Relaxed structures from a DFT study of Mn on Ga's site at the threading screw (c-type) dislocation in GaN (P63mc)

They can include metastable forms and reference structures, such as a clean host or a free molecule. Learned potentials proposed many of the starting structures, and made any amorphous part.

The defect in the dipole's cell (Ga335MnN336, charge +1, net moment 3 μB), relaxed in r2SCAN:
672
Lattice="17.5781 -19.2567 2.5678 20.6375 19.2567 -2.5087 0 0 10.3674" pbc="T T T"
N 15.379 13.301 -1.401
N 16.967 10.535 -1.345
N 23.313 10.563 -1.304
N 24.895 13.33 -1.294
N 20.139 10.553 -1.247
N 18.544 13.315 -1.196
N 21.72 13.325 -1.165
N 20.112 16.086 -0.954
N 23.29 16.094 -0.995
Ga 13.75 8.695 -0.923
Ga 26.52 8.733 -0.882
Ga 15.347 11.449 -0.808
Ga 15.344 5.948 -0.663
Ga 24.919 5.991 -0.669
Ga 16.941 8.701 -0.689
Ga 23.328 8.73 -0.666
Ga 24.925 11.479 -0.732
Ga 20.135 8.718 -0.6
Ga 18.536 11.459 -0.624
Ga 21.731 11.471 -0.6
Ga 16.934 14.207 -0.583
Ga 18.54 5.963 -0.511
Ga 21.731 5.98 -0.51
Ga 20.127 14.213 -0.466
Ga 23.321 14.223 -0.513
N 4.248 3.241 -0.255
Ga 16.953 3.212 -0.33
Ga 20.142 3.225 -0.278
Ga 23.32 3.246 -0.338
Ga 18.516 16.955 -0.247
Ga 21.704 16.965 -0.23
Ga 12.198 0.461 0.016
Ga 15.385 0.466 -0.011
Ga 18.568 0.47 0.003
Ga 21.739 0.484 0.015
Ga 24.883 0.52 -0.002
N 32.815 3.224 0.027
N 7.495 3.23 0.053
N 9.263 0.388 0.23
Ga 2.634 2.288 0.229
Ga 5.828 2.286 0.348
Ga 23.382 -2.265 0.383
Ga 34.466 2.266 0.395
N 28.259 -3.167 0.476
Ga 13.825 -2.283 0.478
N 9.053 5.949 0.496
N 31.23 5.966 0.497
Ga 26.567 -2.252 0.622
Ga 31.261 2.324 0.719
N 29.57 3.228 0.697
N 10.62 8.703 0.689
N 29.657 8.732 0.744
Ga 24.98 -5.021 0.78
N 8.947 -3.145 0.773
N 10.74 3.213 0.801
N 7.429 -5.925 0.918
Ga 12.244 -5.022 0.907
Ga 10.633 -2.242 0.935
Ga 9.051 2.384 0.867
Ga 7.394 5.03 0.867
Ga 32.88 5.035 0.874
N 28.062 5.972 0.948
N 12.223 5.943 0.966
N 13.793 8.695 1.032
Ga 10.651 -7.768 1.143
Ga 26.568 -7.787 1.074
N 31.375 -3.166 1.13
Ga 8.986 7.776 1.144
N 26.485 8.734 1.073
N 15.392 11.439 1.145
Ga 28.153 -5.008 1.18
N 24.899 11.498 1.223
N 5.812 -3.163 1.312
Ga 29.708 5.049 1.347
N 15.373 5.919 1.294
N 24.904 5.956 1.286
N 16.965 8.686 1.266
N 23.314 8.722 1.288
N 18.554 11.464 1.329
Ga 29.74 -7.796 1.438
Ga 9.063 -4.982 1.361
N 13.801 3.136 1.433
N 26.5 3.174 1.361
Ga 10.583 5.022 1.385
N 18.553 5.932 1.443
N 21.731 5.948 1.444
N 20.139 8.706 1.353
N 21.725 11.481 1.353
N 16.976 14.223 1.371
N 23.308 14.254 1.441
Ga 7.478 -7.767 1.5
N 34.515 -3.167 1.506
Ga 29.733 -2.217 1.53
Ga 12.164 7.783 1.53
N 20.137 14.237 1.488
N 16.974 3.164 1.627
N 23.335 3.184 1.619
Ga 28.113 7.814 1.556
Ga 13.758 10.531 1.639
Ga 31.327 -5.042 1.672
N 7.161 -0.371 1.658
N 28.256 0.371 1.73
N 20.155 3.179 1.678
Ga 26.522 10.571 1.718
N 18.546 16.993 1.705
N 21.712 17.003 1.725
Ga 5.876 -5.029 1.782
N 1.018 -0.408 1.85
N 4.162 -0.39 1.802
N 32.847 -0.369 1.846
Ga 26.527 5.064 1.831
Ga 15.347 7.779 1.834
Ga 15.372 13.249 1.83
Ga 7.396 -2.252 1.885
N 36.058 -0.41 1.916
N 15.415 0.394 1.945
Ga 28.131 2.312 1.881
Ga 13.752 5.025 1.863
Ga 24.929 7.815 1.853
Ga 16.952 10.524 1.886
Ga 23.334 10.562 1.925
Ga 24.929 13.321 1.934
N 29.544 -0.28 2.041
N 12.251 0.288 1.971
N 18.591 0.418 1.959
N 21.778 0.426 1.972
N 24.982 0.415 1.958
Ga 12.23 2.218 2.049
Ga 18.545 7.79 1.993
Ga 21.737 7.806 2.001
Ga 20.141 10.546 1.984
Ga 18.545 13.284 2.033
Ga 32.899 -2.299 2.131
Ga 16.949 5.04 2.093
Ga 23.335 5.063 2.088
Ga 21.734 13.303 2.064
N 18.608 -16.023 2.249
Ga 4.249 -2.278 2.183
N 2.618 2.352 2.185
Ga 20.144 5.052 2.162
Ga 23.323 16.058 2.232
N 15.395 -16.029 2.31
N 17.018 -2.337 2.275
N 20.211 -2.326 2.259
N 23.416 -2.322 2.341
Ga 8.805 0.344 2.305
Ga 15.38 2.287 2.313
Ga 24.936 2.318 2.291
N 5.804 2.381 2.298
Ga 20.13 16.04 2.274
N 13.837 -2.362 2.43
Ga 18.562 2.299 2.395
Ga 21.749 2.31 2.397
N 34.44 2.343 2.353
N 17 -13.29 2.504
N 20.211 -13.285 2.508
N 18.615 -5.072 2.482
N 21.814 -5.063 2.531
N 18.608 -10.549 2.605
N 17.011 -7.814 2.629
N 20.213 -7.807 2.613
N 15.419 -5.081 2.582
N 26.649 -2.341 2.597
Ga 2.601 0.462 2.585
Ga 5.717 0.475 2.58
N 13.79 -13.291 2.662
N 23.425 -13.289 2.686
N 15.403 -10.554 2.686
N 21.816 -10.546 2.68
N 25.012 -5.051 2.735
Ga 13.845 -0.46 2.749
Ga 17.005 -0.454 2.697
Ga 20.181 -0.446 2.701
Ga 23.366 -0.434 2.73
Ga 34.479 0.441 2.68
Ga 31.353 0.538 2.699
Ga 37.655 0.452 2.664
N 31.235 2.418 2.689
Ga 17.018 -16.974 2.802
N 13.813 -7.817 2.796
N 23.415 -7.8 2.751
Ga 26.566 -0.435 2.756
N 8.965 2.271 2.823
N 7.423 5.061 2.821
N 32.849 5.072 2.829
N 25.017 -10.551 2.911
N 12.2 -10.538 2.917
N 12.232 -5.091 2.859
N 10.679 -2.422 2.895
N 26.603 -7.8 3.03
Ga 18.615 -3.202 2.975
Ga 21.8 -3.192 3.012
Ga 4.203 3.213 2.972
Ga 15.421 -14.226 3.131
Ga 18.609 -14.221 3.059
Ga 21.794 -14.22 3.143
N 10.61 -7.771 3.101
N 28.201 -5.068 3.138
Ga 15.443 -3.211 3.064
Ga 10.716 -0.535 3.103
N 9.033 7.767 3.102
Ga 17.017 -11.471 3.238
Ga 20.203 -11.466 3.237
Ga 17.027 -5.962 3.201
Ga 20.208 -5.953 3.179
Ga 24.996 -3.172 3.187
Ga 15.431 -8.719 3.342
Ga 18.614 -8.713 3.254
Ga 21.797 -8.708 3.319
Ga 23.389 -5.945 3.307
N 9.01 -4.991 3.322
Ga 7.378 3.179 3.266
Ga 32.886 3.199 3.258
N 10.628 4.971 3.346
N 29.637 5.037 3.305
Ga 13.83 -11.466 3.394
Ga 23.385 -11.469 3.397
N 29.786 -7.801 3.395
Ga 13.854 -5.973 3.383
Ga 12.302 -3.24 3.361
Ga 24.974 -8.715 3.532
N 7.434 -7.754 3.457
N 29.927 -2.497 3.468
N 12.205 7.752 3.488
N 28.07 7.798 3.513
Ga 12.24 -8.701 3.573
Ga 26.555 -5.958 3.6
N 31.417 -5.092 3.621
N 13.791 10.528 3.595
Ga 10.652 -11.458 3.692
Ga 10.655 -5.931 3.726
N 5.844 -4.98 3.74
Ga 28.187 -3.248 3.703
Ga 8.98 5.924 3.72
Ga 31.296 5.955 3.721
N 26.488 10.566 3.674
N 7.428 -2.171 3.844
N 27.981 2.269 3.835
N 13.797 4.985 3.82
N 26.466 5.045 3.785
N 15.378 7.763 3.789
N 24.898 7.804 3.807
N 16.967 10.535 3.839
N 15.379 13.3 3.783
Ga 9.064 -8.689 3.905
Ga 28.15 -8.718 3.863
Ga 29.652 3.227 3.928
N 18.555 7.779 3.946
Ga 10.573 8.696 3.916
N 20.14 10.552 3.937
N 23.313 10.563 3.879
N 24.895 13.33 3.89
Ga 29.75 -5.977 4.025
Ga 9.079 -3.163 3.977
N 12.243 2.176 3.994
Ga 10.566 3.136 3.994
N 16.969 5.011 4.048
N 23.308 5.04 4.041
N 21.727 7.795 3.954
Ga 29.704 8.725 3.972
N 18.546 13.312 3.988
N 21.721 13.325 4.019
Ga 7.478 -5.927 4.146
N 32.987 -2.276 4.077
N 4.253 -2.232 4.139
Ga 29.721 -0.73 4.12
N 20.142 5.027 4.115
N 24.88 2.286 4.242
Ga 12.154 5.929 4.193
Ga 28.106 5.982 4.177
N 20.114 16.084 4.23
N 23.291 16.094 4.189
N 15.385 2.246 4.267
N 18.561 2.265 4.349
Ga 13.75 8.695 4.26
Ga 26.52 8.734 4.302
Ga 31.395 -3.318 4.382
N 21.731 2.276 4.351
Ga 15.346 11.448 4.376
Ga 5.896 -3.174 4.537
N 2.643 0.502 4.538
N 5.848 0.536 4.512
Ga 15.344 5.947 4.521
Ga 24.919 5.993 4.515
Ga 16.941 8.701 4.495
Ga 23.328 8.73 4.518
Ga 24.925 11.479 4.452
N 34.492 0.477 4.632
N 37.67 0.491 4.617
Ga 26.502 3.264 4.583
Ga 20.135 8.717 4.584
Ga 18.537 11.457 4.56
Ga 21.731 11.471 4.584
Ga 16.936 14.202 4.603
Ga 34.528 -3.239 4.732
N 13.778 -0.509 4.705
N 16.979 -0.491 4.651
N 20.161 -0.482 4.655
N 23.319 -0.476 4.683
N 26.409 -0.47 4.717
N 31.301 0.367 4.664
Ga 13.743 3.198 4.656
Ga 18.54 5.963 4.672
Ga 21.731 5.98 4.673
Ga 20.128 14.212 4.718
Ga 23.321 14.223 4.671
N 17.003 -16.917 4.758
Ga 23.321 3.248 4.845
N 18.602 -3.227 4.93
Ga 7.506 -0.402 4.897
Ga 28.013 0.523 4.901
N 4.248 3.241 4.929
Ga 16.952 3.212 4.854
Ga 20.142 3.226 4.906
Ga 18.519 16.955 4.934
N 18.603 -14.175 5.013
N 15.394 -3.233 5.02
N 21.808 -3.221 4.969
Ga 4.258 -0.448 5.035
Ga 21.705 16.965 4.954
N 15.403 -14.183 5.086
N 21.801 -14.166 5.097
N 20.214 -5.964 5.133
N 25.02 -3.214 5.147
Ga 1.058 -0.461 5.078
Ga 32.914 -0.536 5.07
Ga 36.089 -0.478 5.14
N 10.464 -0.406 5.084
N 17.006 -11.444 5.192
N 20.209 -11.438 5.19
N 18.611 -8.704 5.208
N 17.007 -5.968 5.156
Ga 12.197 0.461 5.2
Ga 15.384 0.466 5.172
Ga 18.567 0.47 5.186
Ga 21.735 0.484 5.197
Ga 24.877 0.52 5.175
N 7.495 3.23 5.237
N 32.796 3.185 5.222
N 13.804 -11.446 5.349
N 15.405 -8.707 5.296
N 21.817 -8.703 5.273
N 13.797 -5.964 5.339
N 23.422 -5.962 5.263
N 12.167 -3.206 5.325
N 23.412 -11.448 5.352
N 9.263 0.388 5.414
Ga 2.634 2.288 5.412
Ga 15.421 -16.061 5.536
Ga 18.604 -16.05 5.477
N 12.199 -8.702 5.53
N 25.018 -8.717 5.489
Ga 17.007 -2.284 5.504
Ga 20.194 -2.279 5.487
Ga 5.829 2.287 5.532
N 10.609 -11.462 5.649
N 26.621 -5.957 5.56
Ga 23.38 -2.264 5.565
Ga 34.463 2.253 5.576
Ga 17.014 -13.302 5.733
Ga 20.196 -13.295 5.737
N 10.591 -5.935 5.686
Ga 18.611 -5.036 5.712
N 28.245 -3.175 5.663
Ga 13.825 -2.283 5.662
N 9.053 5.95 5.68
N 31.234 5.962 5.677
Ga 18.609 -10.545 5.835
N 28.199 -8.728 5.82
Ga 20.205 -7.788 5.843
Ga 15.427 -5.038 5.812
Ga 21.798 -5.03 5.759
Ga 26.56 -2.24 5.794
Ga 31.273 2.147 5.847
Ga 13.838 -13.3 5.892
Ga 23.378 -13.302 5.913
Ga 15.426 -10.547 5.916
Ga 21.794 -10.543 5.909
N 9.021 -8.699 5.862
Ga 17.019 -7.792 5.859
N 29.636 3.184 5.887
N 10.621 8.705 5.873
N 29.659 8.728 5.928
Ga 13.834 -7.789 6.026
Ga 23.391 -7.787 5.98
N 29.791 -5.955 5.982
Ga 24.979 -5.02 5.962
N 8.947 -3.145 5.957
N 10.74 3.213 5.985
Ga 32.87 5.007 6.047
Ga 24.979 -10.555 6.139
Ga 12.241 -10.541 6.144
N 7.429 -5.924 6.102
Ga 12.244 -5.021 6.09
Ga 10.633 -2.242 6.119
Ga 9.051 2.384 6.051
Ga 7.395 5.031 6.051
N 12.223 5.944 6.149
N 28.076 5.955 6.131
N 13.793 8.698 6.216
Ga 10.651 -7.767 6.327
Ga 26.567 -7.788 6.258
N 31.377 -3.167 6.318
Ga 8.986 7.777 6.327
N 26.49 8.728 6.257
N 15.389 11.445 6.329
Ga 28.148 -5.012 6.364
N 16.964 8.689 6.449
N 24.9 11.496 6.407
Ga 9.063 -4.982 6.545
N 5.812 -3.163 6.496
N 26.506 3.175 6.54
Ga 29.726 5.022 6.52
N 15.373 5.92 6.477
N 24.908 5.955 6.47
N 20.139 8.708 6.537
N 23.315 8.721 6.472
N 18.552 11.467 6.513
N 21.725 11.481 6.537
Ga 29.739 -7.796 6.622
N 13.801 3.136 6.617
Ga 10.583 5.022 6.568
N 18.553 5.934 6.627
N 21.732 5.949 6.628
N 16.972 14.231 6.557
N 23.308 14.253 6.625
Ga 7.478 -7.767 6.684
N 34.521 -3.178 6.691
Ga 29.73 -2.227 6.691
Ga 12.164 7.784 6.714
Ga 28.119 7.804 6.738
N 20.135 14.239 6.671
N 7.162 -0.37 6.842
N 16.973 3.165 6.811
N 23.336 3.186 6.802
Ga 13.757 10.534 6.823
Ga 31.326 -5.045 6.855
N 28.267 0.393 6.881
N 20.155 3.18 6.862
Ga 26.524 10.568 6.901
N 18.543 16.997 6.888
N 21.71 17.003 6.909
Ga 5.876 -5.029 6.966
N 1.023 -0.409 7.033
N 4.163 -0.39 6.985
N 32.898 -0.393 7.027
Ga 13.752 5.026 7.046
Ga 26.531 5.063 7.013
Ga 15.347 7.781 7.017
Ga 24.931 7.814 7.036
Ga 15.368 13.257 7.015
Ga 7.396 -2.251 7.069
N 36.071 -0.411 7.099
N 15.414 0.394 7.128
N 18.589 0.418 7.142
N 24.966 0.423 7.14
Ga 28.14 2.324 7.052
Ga 16.95 10.527 7.069
Ga 23.334 10.562 7.109
Ga 24.929 13.32 7.118
N 12.251 0.288 7.155
N 21.773 0.428 7.155
Ga 12.23 2.218 7.232
Ga 18.544 7.791 7.177
Ga 21.737 7.807 7.184
Ga 20.14 10.548 7.168
Ga 18.542 13.288 7.217
Ga 21.733 13.303 7.248
Ga 32.91 -2.303 7.318
N 29.47 -0.254 7.272
Ga 16.949 5.041 7.277
Ga 20.144 5.053 7.345
Ga 23.336 5.064 7.272
N 18.608 -16.024 7.433
Ga 4.249 -2.278 7.367
N 20.21 -2.326 7.443
N 2.618 2.352 7.368
Ga 23.322 16.058 7.416
N 15.392 -16.034 7.494
N 17.017 -2.338 7.459
N 23.413 -2.32 7.525
Ga 8.805 0.344 7.488
Ga 15.38 2.287 7.497
Ga 24.937 2.324 7.475
N 34.438 2.34 7.539
N 5.805 2.381 7.481
Ga 20.127 16.042 7.458
N 13.837 -2.362 7.614
Ga 18.562 2.3 7.578
Ga 21.749 2.312 7.581
N 16.998 -13.293 7.688
N 20.211 -13.285 7.692
N 18.614 -5.072 7.666
N 21.814 -5.063 7.714
N 13.784 -13.302 7.849
N 18.607 -10.55 7.788
N 17.01 -7.815 7.813
N 20.213 -7.807 7.797
N 15.419 -5.082 7.766
N 26.644 -2.328 7.773
Ga 2.603 0.463 7.769
Ga 5.718 0.475 7.763
Ga 37.661 0.453 7.848
N 23.426 -13.289 7.87
N 15.4 -10.557 7.87
N 21.816 -10.546 7.864
N 23.416 -7.799 7.934
N 25.013 -5.048 7.919
Ga 13.845 -0.46 7.933
Ga 17.004 -0.454 7.88
Ga 20.178 -0.446 7.885
Ga 23.354 -0.433 7.916
Ga 26.515 -0.434 7.949
Ga 34.49 0.436 7.864
Mn 31.417 0.533 7.919
N 31.208 2.353 7.922
Ga 17.018 -16.976 7.985
N 13.812 -7.818 7.98
N 12.232 -5.092 8.043
N 8.965 2.271 8.006
N 7.423 5.061 8.004
N 32.838 5.063 8.004
N 12.2 -10.541 8.1
N 25.018 -10.549 8.095
N 10.678 -2.423 8.079
Ga 18.608 -14.222 8.242
N 26.605 -7.795 8.215
Ga 15.443 -3.211 8.248
Ga 18.614 -3.203 8.159
Ga 21.799 -3.192 8.196
Ga 4.204 3.213 8.155
Ga 15.419 -14.23 8.315
Ga 21.794 -14.22 8.327
N 10.61 -7.773 8.284
N 28.204 -5.052 8.323
Ga 10.716 -0.536 8.287
N 9.033 7.768 8.285
Ga 17.016 -11.473 8.422
Ga 20.203 -11.466 8.421
Ga 18.614 -8.714 8.438
Ga 17.027 -5.963 8.385
Ga 20.208 -5.953 8.363
Ga 24.994 -3.171 8.368
Ga 7.379 3.18 8.45
Ga 32.883 3.196 8.436
Ga 15.43 -8.722 8.526
Ga 21.798 -8.708 8.503
Ga 23.39 -5.944 8.49
N 9.01 -4.992 8.506
Ga 12.302 -3.24 8.545
N 10.628 4.971 8.53
N 29.634 5.029 8.481
Ga 13.827 -11.474 8.577
Ga 23.386 -11.468 8.581
N 7.434 -7.755 8.641
N 29.786 -7.796 8.578
Ga 13.853 -5.974 8.566
N 29.925 -2.444 8.646
Ga 24.976 -8.712 8.716
N 12.206 7.752 8.672
N 28.07 7.796 8.694
Ga 12.24 -8.703 8.757
Ga 26.558 -5.951 8.785
N 31.412 -5.076 8.805
N 13.792 10.528 8.779
Ga 10.654 -11.464 8.876
Ga 10.656 -5.932 8.91
N 5.844 -4.98 8.924
Ga 28.189 -3.227 8.884
Ga 8.98 5.924 8.904
Ga 31.29 5.949 8.906
N 26.488 10.565 8.857
Ga 28.151 -8.716 9.046
N 7.428 -2.171 9.027
N 27.962 2.249 9.008
N 13.798 4.985 9.004
N 26.467 5.04 8.969
N 15.379 7.763 8.973
N 24.898 7.803 8.99
Ga 9.065 -8.692 9.089
Ga 29.612 3.23 9.129
N 18.555 7.779 9.13
N 21.727 7.795 9.137
Ga 10.573 8.696 9.1
Ga 29.749 -5.971 9.21
Ga 9.079 -3.164 9.161
N 12.243 2.176 9.177
Ga 10.566 3.137 9.178
N 16.969 5.011 9.231
N 23.308 5.039 9.225
Ga 29.703 8.724 9.155
Ga 7.478 -5.928 9.329
N 32.978 -2.251 9.273
N 4.253 -2.232 9.323
Ga 29.732 -0.676 9.301
N 20.142 5.027 9.298
N 24.878 2.284 9.426
Ga 12.155 5.929 9.377
Ga 28.104 5.982 9.36
N 15.385 2.246 9.451
N 18.561 2.264 9.532
N 21.731 2.275 9.534
Ga 31.388 -3.3 9.564
Ga 5.896 -3.174 9.72
N 2.641 0.502 9.722
N 5.847 0.536 9.696
N 16.98 -0.491 9.835
N 20.164 -0.482 9.839
N 31.298 0.51 9.791
N 34.488 0.488 9.823
N 37.668 0.492 9.802
Ga 13.743 3.198 9.839
Ga 26.498 3.261 9.772
N 17.003 -16.917 9.942
Ga 34.522 -3.227 9.918
N 13.778 -0.509 9.889
N 23.327 -0.476 9.868
N 26.43 -0.468 9.896
N 18.603 -3.227 10.114
Ga 7.506 -0.403 10.081
Ga 28.01 0.549 10.132
N 18.603 -14.175 10.197
N 15.394 -3.233 10.204
N 21.81 -3.221 10.152
Ga 32.897 -0.492 10.245
Ga 4.257 -0.448 10.219
N 15.401 -14.184 10.27
N 21.801 -14.166 10.28
N 17.007 -5.969 10.339
N 20.215 -5.963 10.317
N 25.024 -3.212 10.329
Ga 1.056 -0.461 10.262
Ga 36.086 -0.476 10.326
N 10.464 -0.406 10.267
N 17.005 -11.444 10.375
N 20.209 -11.438 10.374
N 18.611 -8.704 10.391
N 23.423 -5.961 10.447
N 13.801 -11.45 10.532
N 23.412 -11.447 10.535
N 15.404 -8.708 10.48
N 21.817 -8.703 10.457
N 13.797 -5.964 10.523
N 12.167 -3.206 10.509
Ga 15.42 -16.061 10.72
Ga 18.604 -16.049 10.661
N 12.199 -8.704 10.713
N 25.019 -8.715 10.673
N 26.624 -5.954 10.743
Ga 17.008 -2.285 10.688
Ga 20.195 -2.28 10.671
N 10.608 -11.468 10.834
Ga 17.013 -13.303 10.917
Ga 20.196 -13.295 10.92
N 10.591 -5.935 10.869
Ga 18.611 -5.036 10.895
Ga 21.798 -5.03 10.943
Ga 18.608 -10.545 11.018
N 9.021 -8.7 11.045
N 28.2 -8.727 11.004
Ga 17.019 -7.792 11.043
Ga 20.205 -7.788 11.027
Ga 15.426 -5.038 10.996
Ga 13.832 -13.305 11.071
Ga 23.378 -13.302 11.096
Ga 15.424 -10.549 11.099
Ga 21.794 -10.543 11.093
Ga 13.834 -7.79 11.21
Ga 23.391 -7.787 11.163
N 29.794 -5.955 11.165
Ga 24.98 -10.555 11.322
Ga 12.24 -10.543 11.328
